Relaxed structures from a DFT study of Hf on Ga's site in GaAl7N8 (Cm)

They can include metastable forms and reference structures, such as a clean host or a free molecule. Learned potentials proposed many of the starting structures, and made any amorphous part.

A periodic cell (Al28Ga3HfN32, charge +1), relaxed in r2SCAN:
64
Lattice="-5.0094 -6.2314 -5.3961 5.0094 -6.2314 5.3961 -5.0098 -6.2314 5.3975" pbc="T T T"
Al -5.009 -7.82 -2.649
N -4.373 -9.366 -1.826
Al -2.482 -9.353 -1.798
N -4.415 -6.229 -1.82
Al -2.507 -6.23 -1.803
Al -2.481 -3.107 -1.798
N -6.976 -12.461 0.004
Al -5.026 -12.462 0.006
N -1.991 -12.46 -0.001
N -1.895 -9.351 0.003
N -6.96 -9.335 -0.007
Ga -5.013 -9.349 -0.008
Al -4.996 -6.23 -0.011
N -1.953 -6.23 -0.005
N -1.895 -3.109 0.004
Al -7.468 -10.867 0.929
N -4.418 -10.936 0.926
Al -2.535 -10.875 0.92
N -4.387 -7.763 0.891
Al -2.497 -7.79 0.895
N 0.623 -7.797 0.926
Al -2.496 -4.671 0.895
N 0.623 -4.662 0.926
N 0.644 -10.786 0.968
N 0.645 -1.674 0.969
Al -5.007 -7.815 2.646
N -6.899 -14.02 2.715
Al -5.003 -14.012 2.712
N -1.897 -14.024 2.699
N -6.9 -10.903 2.715
Al -5.003 -10.911 2.712
N -1.896 -10.897 2.698
Al 0.001 -10.87 2.747
N -1.89 -7.801 2.689
Al 0.007 -7.788 2.698
N -1.89 -4.659 2.69
Al 0.007 -4.671 2.697
N -4.351 -6.229 3.449
Al -2.442 -6.231 3.549
N -4.417 -15.583 3.596
Al -2.511 -15.579 3.591
N -4.377 -12.461 3.561
Al -2.484 -12.46 3.598
N -4.417 -9.34 3.596
Al -2.511 -9.343 3.591
N 0.637 -9.324 3.571
N 0.573 -6.229 3.603
Al 2.467 -6.23 3.563
Al -5.003 -15.52 5.396
Ga -5.012 -12.461 5.392
N -1.889 -12.461 5.393
Al -5.003 -9.401 5.396
N -1.95 -9.356 5.389
Ga -0.002 -9.341 5.388
Hf -4.949 -6.232 5.391
Al -2.496 -14.005 6.293
Al -2.496 -10.916 6.294
N 0.623 -10.928 6.285
Al -2.458 -7.824 6.325
N 0.593 -7.754 6.323
Al 2.476 -7.815 6.316
Al 0.002 -10.876 8.04
N -1.893 -14.01 8.094
N -1.893 -10.912 8.094

A periodic cell (Al28Ga3HfN32, charge -1), relaxed in r2SCAN:
64
Lattice="-5.0094 -6.2314 -5.3961 5.0094 -6.2314 5.3961 -5.0098 -6.2314 5.3975" pbc="T T T"
Al -4.997 -7.808 -2.621
N -4.383 -9.358 -1.783
Al -2.495 -9.352 -1.78
N -4.426 -6.229 -1.758
Al -2.523 -6.239 -1.786
N -2.049 -12.434 0
N -6.978 -9.343 -0.02
Ga -5.027 -9.332 0.047
N -1.921 -9.341 0.02
Al -0.01 -9.314 0.011
N -1.981 -6.244 0.012
Ga -0.024 -6.18 -0.01
N -1.996 -3.16 0.001
N -4.426 -10.952 0.906
Al -7.518 -10.879 0.918
Al -2.535 -10.884 0.921
Al -2.547 -7.794 0.934
N 0.589 -7.778 0.886
Al -2.526 -4.685 0.906
N 0.582 -4.574 0.871
N 0.626 -10.781 0.967
N -4.441 -7.763 0.996
N 0.737 -1.649 1.091
N -6.878 -14.024 2.744
Al -4.998 -14.021 2.715
N -1.895 -14.027 2.685
Al -5.007 -10.958 2.68
N -6.913 -10.925 2.708
N -1.87 -10.925 2.689
Al 0.012 -10.896 2.715
N -1.876 -7.804 2.7
Al 0.012 -7.79 2.669
N -1.869 -4.643 2.679
Al 0.014 -4.629 2.658
Al -5.077 -7.828 2.909
N -4.264 -6.124 3.418
N -4.331 -9.488 3.51
Al -2.417 -6.212 3.545
N -4.421 -15.572 3.595
Al -2.515 -15.584 3.579
N -4.379 -12.486 3.556
Al -2.488 -12.461 3.587
Al -2.488 -9.374 3.577
N 0.606 -9.333 3.557
Al 2.494 -9.348 3.588
Al 2.459 -6.255 3.567
N 0.554 -6.216 3.563
Al -5.071 -9.176 5.256
Hf -4.977 -6.384 5.302
N -1.922 -12.452 5.39
Al -0.016 -12.476 5.447
N -1.937 -9.345 5.387
Ga 0.001 -9.347 5.377
N -1.94 -6.231 5.397
Al -0.003 -6.227 5.375
Al -2.534 -14.011 6.268
Al -2.542 -10.887 6.278
N 0.59 -10.923 6.297
Al -2.433 -7.816 6.348
N 0.579 -7.754 6.318
Al 2.478 -7.815 6.275
N -1.996 -14.034 8.043
N -1.915 -10.91 8.092
Al -0.006 -10.864 8.05

A periodic cell (Al28Ga3HfN32, charge -1, atomic moments summing to 1 μB), relaxed in r2SCAN:
64
Lattice="-5.0094 -6.2314 -5.3961 5.0094 -6.2314 5.3961 -5.0098 -6.2314 5.3975" pbc="T T T"
Al -5.037 -7.817 -2.585
N -4.396 -9.371 -1.769
Al -2.509 -9.341 -1.797
N -4.436 -6.224 -1.768
Al -2.532 -6.239 -1.804
Al -2.493 -3.108 -1.797
N -6.965 -12.433 0.015
Ga -5.024 -9.355 0.045
N -6.976 -9.335 -0.005
N -1.916 -9.346 0.003
Al -0.011 -9.324 0.006
N -1.981 -6.236 -0.002
Ga -0.027 -6.208 -0.009
N -1.937 -3.128 0.006
N -4.406 -10.956 0.921
Al -7.516 -10.864 0.932
Al -2.502 -10.907 0.907
N -4.42 -7.767 0.949
Al -2.528 -7.796 0.908
N 0.605 -7.792 0.897
Al -2.514 -4.67 0.907
N 0.59 -4.625 0.893
N 0.629 -10.789 0.967
N 0.663 -1.729 1.145
N -6.9 -14.017 2.71
Al -5.013 -14.012 2.703
N -1.923 -14.026 2.714
Al -5.018 -10.95 2.687
N -6.917 -10.916 2.715
N -1.899 -10.899 2.704
Al -0.008 -10.888 2.715
N -1.875 -7.807 2.674
Al 0.011 -7.786 2.675
N -1.885 -4.662 2.695
Al 0.003 -4.65 2.683
Al -5.022 -7.799 2.791
N -4.333 -6.107 3.323
N -4.405 -9.444 3.539
N 0.625 -9.327 3.549
N -4.432 -15.562 3.593
Al -2.527 -15.59 3.591
N -4.39 -12.477 3.56
Al -2.498 -12.454 3.597
Al -2.535 -9.326 3.596
Al -2.482 -6.259 3.554
N 0.571 -6.224 3.58
Al 2.483 -6.239 3.589
Al -5.019 -9.272 5.343
Hf -4.815 -6.387 5.299
N -1.913 -12.455 5.399
Al -0.005 -12.457 5.433
N -1.94 -9.366 5.385
Ga -0.004 -9.327 5.364
Al -0.015 -6.225 5.384
N 3.027 -6.229 5.39
Al -2.516 -14.006 6.29
Al -2.535 -10.901 6.287
N 0.604 -10.895 6.271
Al -2.502 -7.83 6.294
Al 2.498 -7.793 6.29
N 0.591 -7.748 6.315
Al -0.033 -10.827 8.018
N -1.937 -14.02 8.074
N -1.931 -10.894 8.084

A periodic cell (Al28Ga3HfN32, charge -3, atomic moments summing to 1.1 μB), relaxed in r2SCAN:
64
Lattice="-5.0094 -6.2314 -5.3961 5.0094 -6.2314 5.3961 -5.0098 -6.2314 5.3975" pbc="T T T"
Al -5.008 -7.802 -2.674
Al -7.52 -9.39 -1.83
N -4.403 -9.329 -1.787
Al -2.527 -9.327 -1.796
N -4.44 -6.242 -1.756
Al -2.538 -6.243 -1.778
Al -2.531 -3.159 -1.797
N -6.977 -9.385 -0.039
Ga -5.04 -9.327 0.032
N -1.966 -9.33 0.017
N -2.002 -6.24 0.019
Ga -0.048 -6.242 -0.022
N -1.964 -3.15 0.015
N -6.797 -12.473 0.05
N -2.213 -12.472 0.093
N 0.562 -7.853 0.828
N 0.564 -4.63 0.83
Al -7.482 -10.926 0.928
N -4.431 -10.906 0.944
Al -2.548 -10.886 0.924
N 0.683 -10.823 1.025
N -4.449 -7.755 0.973
Al -2.543 -7.787 0.957
Al -2.542 -4.693 0.955
N 0.683 -1.657 1.023
N -6.902 -14 2.739
Al -5.014 -14.04 2.712
N -1.898 -14.04 2.709
N -6.902 -10.947 2.739
Al -5.014 -10.904 2.711
N -1.899 -10.906 2.71
Al 0 -10.915 2.723
N -1.775 -7.846 2.673
Al 0.109 -7.835 2.659
N -1.773 -4.634 2.67
Al 0.107 -4.649 2.659
Al -5.129 -7.684 2.819
N -3.944 -6.232 3.404
N -4.393 -12.472 3.54
Al 2.7 -6.245 3.548
N -4.396 -15.573 3.551
Al -2.501 -12.473 3.576
N -4.397 -9.37 3.552
N 0.603 -9.386 3.611
Al -2.511 -9.323 3.567
Al -2.187 -6.239 3.585
N 0.605 -6.241 3.551
Al -5.05 -15.697 5.339
Al -5.049 -9.249 5.338
N -1.941 -12.473 5.381
Al -0.031 -12.472 5.449
Ga -0.032 -9.385 5.429
N -1.969 -9.329 5.359
Al 0.141 -6.241 5.394
Al -2.575 -14.07 6.228
Al -2.573 -10.878 6.23
Al -2.472 -7.788 6.324
N 0.579 -7.807 6.341
Al 2.461 -7.827 6.32
N 0.562 -10.956 6.368
N -2.083 -14.161 7.981
N -2.073 -10.789 7.983
Al -0.113 -11.026 8.213
Hf -0.052 -12.473 10.502

A periodic cell (Al28Ga3HfN32, charge -2, atomic moments summing to 0.5 μB), relaxed in r2SCAN:
64
Lattice="-5.0094 -6.2314 -5.3961 5.0094 -6.2314 5.3961 -5.0098 -6.2314 5.3975" pbc="T T T"
Al -4.985 -7.785 -2.64
N -4.392 -9.352 -1.793
Al -2.505 -9.353 -1.785
Al -7.505 -9.341 -1.822
Al -2.52 -6.236 -1.771
N -4.42 -6.23 -1.721
N -6.965 -9.352 -0.021
Ga -5.022 -9.332 0.037
N -1.959 -9.329 0.021
N -1.988 -6.238 0.027
Ga -0.028 -6.202 -0.005
N -1.996 -3.155 0.015
Al -7.484 -10.891 0.939
N -4.431 -10.948 0.914
Al -2.537 -10.889 0.903
Al -2.551 -7.792 0.94
N 0.567 -7.837 0.854
Al -2.544 -4.679 0.926
N 0.57 -4.574 0.853
N 0.701 -10.806 1.048
N -4.448 -7.77 0.995
N 0.726 -1.606 1.085
Al 0.022 -7.819 2.648
Al 0.019 -4.625 2.642
N -6.876 -14.016 2.748
Al -4.992 -14.008 2.713
N -1.88 -14.015 2.683
N -6.887 -10.922 2.736
Al -4.993 -10.948 2.697
N -1.862 -10.927 2.682
Al 0.029 -10.91 2.739
N -1.857 -7.818 2.693
N -1.857 -4.64 2.684
Al -5.074 -7.839 2.891
N -4.208 -6.184 3.355
N -4.321 -9.476 3.522
Al -2.382 -6.224 3.545
N 0.537 -6.224 3.539
Al 2.436 -6.246 3.55
N -4.371 -15.524 3.567
N -4.373 -12.478 3.559
Al -2.483 -12.463 3.583
Al -2.48 -9.372 3.573
N 0.607 -9.338 3.586
Al 2.497 -9.344 3.602
Hf -5.017 -6.27 5.198
Al -5.07 -9.112 5.266
Al -5.042 -15.686 5.357
N -1.934 -12.456 5.389
Ga -0.007 -9.351 5.409
N -1.947 -9.336 5.384
N -1.906 -6.229 5.395
Al 0.021 -6.232 5.369
N 2.893 -6.22 5.378
Al -0.024 -12.47 5.477
Al -2.558 -14.031 6.252
Al -2.559 -10.881 6.262
N 0.567 -10.921 6.349
Al -2.458 -7.796 6.346
N 0.58 -7.752 6.322
Al 2.48 -7.81 6.278
N -2.01 -14.035 8.031
N -1.964 -10.903 8.061
Al -0.034 -10.866 8.159

A periodic cell (Al28Ga3HfN32, charge -2, atomic moments summing to 1.6 μB), relaxed in r2SCAN:
64
Lattice="-5.0094 -6.2314 -5.3961 5.0094 -6.2314 5.3961 -5.0098 -6.2314 5.3975" pbc="T T T"
Al -4.997 -7.79 -2.671
Al -7.511 -9.355 -1.816
N -4.393 -9.342 -1.807
Al -2.51 -9.34 -1.795
N -4.431 -6.23 -1.754
Al -2.531 -6.23 -1.779
N -6.869 -12.461 0.01
N -6.974 -9.361 -0.02
Ga -5.034 -9.333 0.015
N -1.959 -9.329 0.017
N -1.989 -6.23 0.019
Ga -0.032 -6.229 -0.008
N -1.958 -3.131 0.017
N -2.202 -12.461 0.087
Al -7.491 -10.908 0.929
N -4.444 -10.914 0.939
Al -2.559 -10.873 0.933
Al -2.536 -7.785 0.935
N 0.577 -7.842 0.859
Al -2.536 -4.675 0.934
N 0.578 -4.617 0.859
N 0.679 -10.822 1.02
N -4.436 -7.765 0.951
N 0.679 -1.637 1.019
N -6.902 -14.001 2.735
Al -5.014 -14.012 2.713
N -1.889 -14.023 2.709
N -6.902 -10.921 2.735
Al -5.014 -10.91 2.713
N -1.889 -10.898 2.709
Al 0.013 -10.901 2.725
N -1.827 -7.822 2.683
Al 0.053 -7.812 2.663
N -1.827 -4.637 2.683
Al 0.053 -4.646 2.663
Al -5.064 -7.773 2.785
N -4.119 -6.23 3.339
N -4.383 -15.536 3.562
N -4.386 -12.461 3.553
Al -2.492 -12.461 3.585
N -4.383 -9.387 3.562
Al 2.5 -9.351 3.601
Al -2.502 -9.335 3.581
N 0.617 -9.348 3.589
Al -2.326 -6.23 3.559
N 0.595 -6.229 3.554
Al 2.568 -6.23 3.586
Al -5.042 -15.68 5.352
N -1.928 -12.461 5.389
Al -0.018 -12.462 5.447
Ga -0.024 -9.359 5.412
N -1.964 -9.329 5.376
Al -5.042 -9.242 5.351
Al 0.074 -6.23 5.386
Al -2.552 -14.039 6.254
Al -2.551 -10.883 6.255
N 0.573 -10.926 6.346
Al -2.482 -7.783 6.325
N 0.566 -7.777 6.335
Al 2.451 -7.818 6.329
N -1.988 -14.07 8.025
N -1.987 -10.852 8.026
Al -0.054 -10.919 8.181
Hf -0.097 -12.461 10.553

A periodic cell (Al28Ga3HfN32, atomic moments summing to 0.5 μB), relaxed in r2SCAN:
64
Lattice="-5.0094 -6.2314 -5.3961 5.0094 -6.2314 5.3961 -5.0098 -6.2314 5.3975" pbc="T T T"
Al -5.004 -7.801 -2.68
N -4.382 -9.357 -1.843
Al -2.494 -9.348 -1.808
N -4.417 -6.228 -1.793
Al -2.512 -6.226 -1.8
Al -2.483 -3.106 -1.791
N -6.944 -9.337 -0.013
Ga -5.004 -9.345 -0.023
N -1.938 -9.33 -0.002
Ga -0.01 -6.251 -0.011
N -1.965 -6.224 -0.001
N -1.907 -3.114 0.008
Al -0.002 -3.145 0.001
Al -7.442 -10.864 0.941
N -4.422 -10.936 0.92
Al -2.528 -10.886 0.892
N -4.396 -7.767 0.889
Al -2.506 -7.785 0.895
N 0.606 -7.842 0.89
Al -2.519 -4.667 0.909
N 0.61 -4.666 0.898
N 0.71 -10.779 1.03
N 0.622 -1.656 0.952
Al -5.004 -7.819 2.644
N -6.904 -14.01 2.705
Al -5.002 -13.997 2.696
N -1.885 -14.013 2.693
N -6.881 -10.901 2.729
Al -4.994 -10.906 2.711
N -1.89 -10.896 2.687
N -1.871 -7.812 2.678
Al 0.018 -7.811 2.673
N -1.876 -4.654 2.689
Al 0.014 -4.666 2.676
Al 0.013 -10.876 2.755
N -4.288 -6.279 3.412
Al -2.417 -6.239 3.535
Al -2.495 -15.565 3.581
N -4.375 -15.525 3.56
N -4.374 -12.453 3.555
Al -2.481 -12.461 3.588
N -4.414 -9.343 3.591
Al -2.508 -9.341 3.581
N 0.636 -9.329 3.591
N 0.564 -6.236 3.577
Al 2.467 -6.218 3.571
Hf -4.943 -18.587 5.326
Al -5.032 -15.626 5.343
N -1.902 -12.464 5.388
Al 0.003 -12.453 5.411
N -1.96 -9.347 5.381
Ga -0.009 -9.347 5.413
N -1.954 -6.224 5.392
Al -0.003 -6.233 5.386
N 2.993 -6.248 5.394
Al -2.513 -14.018 6.283
Al -2.512 -10.912 6.277
N 0.596 -10.926 6.338
Al -2.492 -7.812 6.314
Al 2.484 -7.806 6.311
N 0.591 -7.749 6.314
N -1.899 -14.01 8.089
N -1.94 -10.902 8.066
Al -0.03 -10.885 8.155

A periodic cell (Al56Ga7HfN64, charge +1), relaxed in r2SCAN:
128
Lattice="-10.0192 -6.2314 0.0014 10.0192 -6.2314 -0.0014 -0.0004 -6.2314 10.7936" pbc="T T T"
N -1.903 -9.347 0.003
Al 0.001 -9.29 0.002
N -6.978 -6.232 0.002
Al -5.024 -6.231 0
Al 5.009 -6.231 -0.001
Al 0 -3.173 0.002
N -1.903 -3.117 0.003
Al -2.527 -10.878 0.922
Al 2.555 -10.868 0.93
Al -7.464 -7.827 0.931
N -4.415 -7.755 0.92
Al -2.515 -7.786 0.909
N 0.616 -7.801 0.927
Al 2.509 -7.775 0.908
N 5.619 -7.756 0.924
Al 7.492 -7.817 0.921
N -4.416 -4.707 0.92
Al -2.515 -4.677 0.909
N 0.616 -4.662 0.927
Al 2.509 -4.688 0.908
N 5.618 -4.706 0.923
N 0.645 -10.794 0.97
N 0.645 -1.669 0.97
N -1.892 -10.902 2.7
N 3.118 -10.907 2.712
N -6.902 -7.788 2.714
Al -5.001 -7.788 2.711
N -1.903 -7.794 2.699
Al 0 -7.784 2.704
N 3.111 -7.785 2.7
Al 5.007 -7.786 2.706
N 8.127 -7.793 2.699
Al -5.001 -4.675 2.711
N -1.903 -4.67 2.699
Al -0.001 -4.679 2.704
N 3.111 -4.679 2.699
Al 5.008 -4.676 2.706
Al 0.002 -10.877 2.752
Al -10.018 -7.818 2.753
Al -2.491 -12.463 3.602
N 0.594 -12.463 3.594
Al 2.504 -12.463 3.6
Al -7.492 -9.356 3.606
Al 7.502 -9.351 3.595
N -4.417 -9.348 3.597
Al -2.518 -9.344 3.596
N 0.63 -9.332 3.573
Al 2.527 -9.34 3.604
N 5.602 -9.346 3.596
N -4.383 -6.231 3.563
Al -2.488 -6.232 3.6
N 0.591 -6.231 3.595
Al 2.495 -6.232 3.592
N 5.637 -6.231 3.557
N 0.63 -3.132 3.573
N -1.901 -12.463 5.397
Al 0.003 -12.463 5.405
N 3.05 -12.463 5.396
Ga 5.004 -12.462 5.397
N 3.111 -9.352 5.399
N -6.909 -9.343 5.401
Al -5.004 -9.348 5.398
N -1.959 -9.348 5.394
Ga -0.007 -9.349 5.396
Al 5.015 -9.346 5.397
N 8.061 -9.347 5.393
Ga 10.012 -9.344 5.395
N -1.901 -6.231 5.401
Al 0.005 -6.231 5.387
N 3.054 -6.232 5.392
Ga 5.008 -6.231 5.393
Al -2.503 -14.017 6.301
N 0.612 -13.989 6.321
Al 2.507 -14.023 6.303
Al -7.504 -10.898 6.292
N -4.394 -10.873 6.318
Al -2.503 -10.909 6.301
N 0.612 -10.936 6.32
Al 2.507 -10.903 6.303
N 5.622 -10.872 6.319
Al 7.512 -10.908 6.294
N -4.397 -7.821 6.32
Al -2.508 -7.787 6.295
N 0.621 -7.762 6.298
Al 2.515 -7.797 6.29
N 5.626 -7.82 6.316
N 0.621 -4.701 6.297
Al 0.001 -7.816 8.045
Al 0.001 -4.646 8.045
N -1.902 -14.016 8.098
Al -0.003 -14.013 8.096
N 3.108 -14.023 8.097
N -6.902 -10.891 8.09
Al -5.001 -10.897 8.091
N -1.902 -10.91 8.098
Al -0.003 -10.913 8.096
N 3.108 -10.903 8.097
Al 5.004 -10.901 8.093
N 8.126 -10.911 8.095
Al -5.015 -7.793 8.094
N -1.893 -7.784 8.096
N 3.118 -7.804 8.088
Al 5.019 -7.797 8.089
Al -7.449 -12.463 8.945
N 0.659 -6.231 8.86
Al -2.49 -15.576 8.989
N 0.59 -15.584 8.996
Al 2.501 -15.573 8.986
N -4.436 -12.463 8.997
Al -2.523 -12.463 8.99
N 0.622 -12.463 8.959
Al 2.519 -12.463 8.992
N 5.594 -12.463 8.99
Al 7.478 -12.463 8.957
Al -2.49 -9.35 8.989
Al 2.501 -9.353 8.986
N 5.638 -9.35 8.954
N -4.381 -9.344 8.955
N 0.59 -9.342 8.996
N 3.056 -15.567 10.786
Ga 5.008 -15.572 10.784
Hf -9.953 -12.465 10.79
N -1.969 -12.463 10.791
Ga -0.015 -12.463 10.789
N 3.108 -12.463 10.791
N 8.048 -12.463 10.788
N 3.056 -9.36 10.786
Ga 5.009 -9.353 10.784

A periodic cell (Al56Ga7HfN64, atomic moments summing to 0.5 μB), relaxed in r2SCAN:
128
Lattice="-10.0192 -6.2314 0.0014 10.0192 -6.2314 -0.0014 -0.0004 -6.2314 10.7936" pbc="T T T"
N -1.948 -9.323 0.01
N 8.007 -6.253 0.012
N -6.964 -6.23 0.003
Al -5.024 -6.23 0.003
N 3.104 -6.237 0.002
Al 5.012 -6.234 0.003
Al 0.001 -3.153 0.011
N -1.907 -3.122 0.006
Al -2.529 -10.882 0.904
Al 2.578 -10.867 0.944
Al -7.507 -7.816 0.928
Al -2.52 -7.78 0.913
N 0.595 -7.844 0.904
Al 2.489 -7.791 0.901
N 5.614 -7.762 0.931
Al 7.497 -7.816 0.924
N -4.421 -7.747 0.927
N -4.409 -4.707 0.923
Al -2.51 -4.676 0.908
N 0.608 -4.669 0.926
Al 2.501 -4.689 0.908
N 5.605 -4.702 0.927
N 0.711 -10.785 1.036
N 0.615 -1.654 0.963
N -1.892 -10.9 2.697
N 3.142 -10.907 2.73
N -6.91 -7.789 2.714
Al -5.011 -7.786 2.71
N -1.903 -7.794 2.701
Al 0.001 -7.797 2.689
N 3.104 -7.786 2.7
Al 5.003 -7.789 2.705
N 8.121 -7.796 2.708
Al -4.988 -4.676 2.717
N -1.906 -4.67 2.701
Al -0.002 -4.679 2.706
N 3.104 -4.678 2.704
Al 5.001 -4.674 2.704
Al -0.001 -1.583 2.733
Al 0.01 -10.881 2.756
Al -2.493 -12.462 3.596
N 0.593 -12.466 3.603
Al 2.5 -12.462 3.599
Al -7.506 -9.354 3.609
N -4.422 -9.347 3.599
Al -2.518 -9.344 3.593
N 0.628 -9.333 3.584
Al 2.523 -9.343 3.606
N 5.606 -9.343 3.599
Al 7.506 -9.347 3.599
N -4.376 -6.236 3.566
Al -2.481 -6.236 3.602
N 0.583 -6.236 3.6
Al 2.485 -6.232 3.594
N 5.63 -6.23 3.558
N 0.619 -3.132 3.584
N -1.902 -12.46 5.395
Al 0.004 -12.463 5.402
N 3.051 -12.463 5.396
Ga 5.003 -12.464 5.396
Ga 10.012 -9.357 5.418
N -6.914 -9.346 5.406
Al -5.007 -9.347 5.401
N -1.959 -9.345 5.395
Ga -0.007 -9.348 5.397
N 3.111 -9.348 5.4
Al 5.014 -9.344 5.397
N 8.058 -9.345 5.394
N -1.903 -6.23 5.4
Al 0.006 -6.222 5.408
N 3.048 -6.227 5.397
Ga 5.004 -6.227 5.396
Al -2.499 -14.015 6.3
N 0.612 -13.982 6.315
Al 2.505 -14.021 6.305
Al -7.526 -10.897 6.312
N -4.389 -10.871 6.317
Al -2.5 -10.907 6.299
N 0.612 -10.936 6.321
Al 2.508 -10.902 6.304
N 5.613 -10.872 6.313
Al 7.507 -10.905 6.292
N -4.392 -7.82 6.319
Al -2.501 -7.781 6.301
N 0.619 -7.769 6.295
Al 2.512 -7.796 6.294
N 5.63 -7.817 6.314
N 0.601 -4.7 6.349
N -1.9 -14.013 8.097
Al 0.007 -14.001 8.091
N 3.127 -14.013 8.09
N -6.88 -10.887 8.093
Al -4.99 -10.892 8.093
N -1.902 -10.906 8.096
Al 0 -10.911 8.099
N 3.109 -10.901 8.096
Al 5.008 -10.901 8.094
N 8.085 -10.901 8.076
Al -5.004 -7.786 8.095
N -1.884 -7.775 8.099
Al 0.017 -7.819 8.05
N 3.139 -7.814 8.081
Al 5.028 -7.799 8.089
Al -0.026 -17.116 8.163
N 0.728 -6.279 8.824
Al -7.424 -12.471 8.941
Al -2.496 -15.579 8.995
Al 2.514 -15.562 8.981
N 0.635 -15.525 8.964
N -4.429 -12.461 8.997
Al -2.517 -12.462 8.992
N 0.625 -12.453 8.957
Al 2.522 -12.463 8.992
N 5.593 -12.461 8.992
Al 7.486 -12.446 8.978
N 0.59 -9.351 8.996
Al 2.5 -9.35 8.988
N -4.369 -9.339 8.955
Al -2.478 -9.341 8.992
N 5.63 -9.348 8.957
Hf 0.059 -18.587 10.731
Al -0.03 -15.625 10.745
N 3.074 -15.569 10.784
N -1.97 -12.46 10.791
Ga -0.011 -12.485 10.791
N 3.046 -9.355 10.791
Ga -5.004 -9.339 10.786
Ga 5.001 -9.345 10.789

A periodic cell (Al28Ga3HfN32, charge +1), relaxed in HSE06:
64
Lattice="-5.0094 -6.2314 -5.3961 5.0094 -6.2314 5.3961 -5.0098 -6.2314 5.3975" pbc="T T T"
Al -5.008 -7.816 -2.654
N -4.376 -9.364 -1.828
Al -2.481 -9.352 -1.797
N -4.417 -6.23 -1.813
Al -2.509 -6.229 -1.805
Al -2.482 -3.107 -1.798
Hf -9.954 -12.457 0
Al -5.019 -12.46 0.002
Ga -5.011 -9.351 -0.009
N -1.9 -9.353 0.004
N -6.958 -9.336 -0.006
Al -5.002 -6.229 -0.006
N -1.957 -6.229 -0.005
Ga -0.007 -6.23 -0.005
Al 0.001 -3.162 0.001
N -1.9 -3.105 0.003
Al -7.461 -10.87 0.931
N -4.414 -10.936 0.928
Al -2.528 -10.881 0.919
N -4.388 -7.765 0.892
Al -2.496 -7.791 0.895
N 0.623 -7.801 0.916
Al -2.497 -4.667 0.894
N 0.623 -4.66 0.917
N 0.65 -10.793 0.966
N 0.647 -1.666 0.964
Al -5.009 -7.81 2.648
N -6.899 -14.019 2.717
Al -5.002 -14.016 2.714
N -1.897 -14.026 2.699
N -6.899 -10.903 2.717
Al -5.002 -10.906 2.714
N -1.899 -10.898 2.7
Al 0.001 -10.876 2.742
N -1.891 -7.8 2.69
Al 0.007 -7.79 2.69
N -1.891 -4.658 2.688
Al 0.007 -4.67 2.691
N -4.352 -6.231 3.464
Al -2.441 -6.229 3.547
N -4.415 -15.586 3.599
Al -2.509 -15.581 3.592
N -4.379 -12.461 3.562
Al -2.482 -12.462 3.597
N -4.415 -9.335 3.6
Al -2.509 -9.342 3.591
N 0.632 -9.327 3.568
N 0.57 -6.231 3.595
Al 2.464 -6.229 3.563
Al -5.008 -15.53 5.398
N -1.895 -12.461 5.392
N -1.95 -9.354 5.39
Ga -0.003 -9.341 5.387
N -1.963 -6.23 5.397
N 3.032 -6.231 5.391
Al -2.495 -14.007 6.294
Al -2.495 -10.916 6.294
N 0.62 -10.926 6.291
Al -2.453 -7.821 6.327
N 0.592 -7.755 6.324
Al 2.478 -7.811 6.316
Al 0 -10.881 8.048
N -1.897 -14.011 8.096
N -1.897 -10.911 8.095

A periodic cell (Al28Ga3HfN32, net moment 1 μB), relaxed in HSE06:
64
Lattice="-5.0094 -6.2314 -5.3961 5.0094 -6.2314 5.3961 -5.0098 -6.2314 5.3975" pbc="T T T"
Al -5.003 -7.802 -2.678
N -4.384 -9.357 -1.839
Al -7.506 -9.336 -1.814
Al -2.494 -9.349 -1.808
N -4.417 -6.228 -1.795
Al -2.511 -6.226 -1.8
Al -2.482 -3.105 -1.791
N -6.942 -9.336 -0.012
Ga -5.003 -9.346 -0.021
N -1.939 -9.329 -0.002
N -1.963 -6.223 -0.001
Ga -0.011 -6.25 -0.012
N -1.908 -3.114 0.008
Al -0.001 -3.145 0.001
Al -7.439 -10.865 0.941
N -4.42 -10.934 0.92
Al -2.528 -10.885 0.892
N -4.398 -7.767 0.888
Al -2.506 -7.784 0.894
N 0.605 -7.837 0.889
Al -2.52 -4.668 0.909
N 0.608 -4.667 0.896
N 0.71 -10.78 1.029
N 0.624 -1.653 0.952
Al -5.004 -7.817 2.644
N -6.905 -14.01 2.706
Al -5.001 -14 2.698
N -1.886 -14.015 2.693
N -6.881 -10.9 2.73
Al -4.993 -10.906 2.712
N -1.891 -10.896 2.686
N -1.87 -7.812 2.677
Al 0.019 -7.809 2.672
N -1.877 -4.655 2.688
Al 0.015 -4.666 2.675
Al 0.014 -10.874 2.755
N -4.289 -6.278 3.416
Al -2.414 -6.24 3.537
N -4.377 -15.529 3.561
N -4.376 -12.454 3.556
Al -2.481 -12.461 3.587
N -4.414 -9.342 3.592
Al -2.508 -9.34 3.58
N 0.635 -9.327 3.592
N 0.566 -6.235 3.577
Al 2.467 -6.217 3.569
Hf -4.944 -18.587 5.327
Al -5.033 -15.624 5.345
N -1.903 -12.463 5.387
Al 0.003 -12.453 5.409
N -1.958 -9.348 5.379
Ga -0.01 -9.348 5.411
N 2.991 -6.252 5.396
N -1.951 -6.226 5.393
Al -0.001 -6.233 5.387
Al -2.514 -14.018 6.282
Al -2.512 -10.911 6.275
N 0.595 -10.924 6.334
Al -2.488 -7.813 6.314
N 0.587 -7.753 6.314
Al 2.479 -7.81 6.313
N -1.9 -14.009 8.089
N -1.942 -10.902 8.063
Al -0.03 -10.886 8.151
